Relaxed structures: Fm-3m Pt(100) on I-42m Cu2HgGeS4(001)

4 cells of Pt(100) on 1 of Cu2HgGeS4(001), with [01-1] along [100]; the film is strained by −1.3% and −1.3% in the plane and +2.1% along its normal. The learned potential PET-MAD placed the film on the substrate, for up to three pairs of terminations. DFT then relaxed up to 6 Å on each side of the interface, with the rest of the substrate held and the rest of the film rigid, and the same atoms of each slab alone.

The interface (10 Cu, 5 Ge, 5 Hg, 24 Pt and 20 S atoms), relaxed in r2SCAN+rVV10:
64
Lattice="5.4911 0 0 0 5.4911 0 0 0 50.4" pbc="T T F"
Cu 0.001 2.759 7.202
S 3.838 1.435 7.333
S 1.667 4.066 7.332
Hg 5.489 0 8.668
Ge 2.746 2.746 8.797
S 1.494 1.497 10.19
S 4.003 3.991 10.19
Cu 0.002 2.743 11.376
Cu 2.748 5.487 11.365
S 4.255 1.236 12.566
S 1.236 4.255 12.566
Ge 0 0 13.981
Hg 2.746 2.746 13.981
S 1.236 1.236 15.395
S 4.255 4.255 15.395
Cu 2.746 0 16.591
Cu 0 2.746 16.591
S 3.981 1.51 17.786
S 1.51 3.981 17.786
Hg 0 0 19.201
Ge 2.746 2.746 19.201
S 1.51 1.51 20.615
S 3.981 3.981 20.615
Cu 2.746 0 21.81
Cu 0 2.746 21.81
S 4.255 1.236 23.006
S 1.236 4.255 23.006
Ge 0 0 24.42
Hg 2.746 2.746 24.42
S 1.236 1.236 25.835
S 4.255 4.255 25.835
Cu 2.732 5.468 26.982
Cu 5.431 2.69 27.086
S 3.915 1.429 28.231
S 1.5 3.995 28.173
Hg 0.245 0.111 29.693
Ge 2.861 2.897 29.66
S 0.942 2.242 31.021
Cu 4.598 3.575 31.131
S 3.201 5.301 31.528
Pt 1.773 2.159 33.141
Pt 1.758 4.887 33.238
Pt 4.489 2.202 33.323
Pt 4.621 4.987 33.255
Pt 0.384 0.826 35.298
Pt 3.104 0.834 35.281
Pt 0.385 3.588 35.262
Pt 3.107 3.554 35.278
Pt 1.728 2.198 37.296
Pt 4.478 2.201 37.275
Pt 1.74 4.938 37.27
Pt 4.48 4.943 37.291
Pt 0.361 0.822 39.278
Pt 3.107 0.822 39.278
Pt 0.361 3.568 39.278
Pt 3.107 3.568 39.278
Pt 1.734 2.195 41.279
Pt 4.479 2.195 41.279
Pt 1.734 4.94 41.279
Pt 4.479 4.94 41.279
Pt 0.361 0.824 43.231
Pt 3.107 0.824 43.231
Pt 0.361 3.57 43.231
Pt 3.107 3.57 43.231

The slab of I-42m Cu2HgGeS4(001) alone (10 Cu, 5 Ge, 5 Hg and 20 S atoms), relaxed in r2SCAN+rVV10:
40
Lattice="5.4911 0 0 0 5.4911 0 0 0 38.4" pbc="T T F"
Cu 0.001 2.759 7.202
S 3.838 1.435 7.333
S 1.667 4.066 7.332
Hg 5.489 0 8.668
Ge 2.746 2.746 8.797
S 1.494 1.497 10.19
S 4.003 3.991 10.191
Cu 0.002 2.743 11.376
Cu 2.748 5.487 11.365
S 4.255 1.236 12.566
S 1.236 4.255 12.566
Ge 0 0 13.981
Hg 2.746 2.746 13.981
S 1.236 1.236 15.396
S 4.255 4.255 15.396
Cu 2.746 0 16.591
Cu 0 2.746 16.591
S 3.981 1.51 17.786
S 1.51 3.981 17.786
Hg 0 0 19.201
Ge 2.746 2.746 19.201
S 1.51 1.51 20.616
S 3.981 3.981 20.616
Cu 2.746 0 21.811
Cu 0 2.746 21.811
S 4.255 1.236 23.006
S 1.236 4.255 23.006
Ge 0 0 24.421
Hg 2.746 2.746 24.421
S 1.236 1.236 25.835
S 4.255 4.255 25.835
Cu 0 2.745 27.029
Cu 2.745 5.49 27.03
S 3.995 1.5 28.219
S 1.494 3.992 28.219
Ge 2.743 2.745 29.615
Hg 5.488 5.49 29.719
S 1.656 1.43 31.086
S 3.83 4.06 31.087
Cu 5.489 2.746 31.209

The strained slab of Fm-3m Pt(100) alone (24 Pt atoms), relaxed in r2SCAN+rVV10:
24
Lattice="5.4911 0 0 0 5.4911 0 0 0 23.04" pbc="T T F"
Pt 1.692 2.193 6.568
Pt 4.438 2.193 6.568
Pt 1.693 4.939 6.568
Pt 4.438 4.939 6.568
Pt 0.319 0.82 8.522
Pt 3.065 0.82 8.522
Pt 0.319 3.565 8.522
Pt 3.065 3.565 8.522
Pt 1.691 2.19 10.511
Pt 4.436 2.19 10.511
Pt 1.691 4.936 10.511
Pt 4.436 4.936 10.511
Pt 0.317 0.816 12.516
Pt 3.063 0.816 12.516
Pt 0.317 3.561 12.516
Pt 3.063 3.561 12.516
Pt 1.69 2.188 14.517
Pt 4.435 2.188 14.517
Pt 1.69 4.934 14.517
Pt 4.435 4.934 14.517
Pt 0.317 0.818 16.469
Pt 3.063 0.818 16.469
Pt 0.317 3.563 16.469
Pt 3.063 3.563 16.469
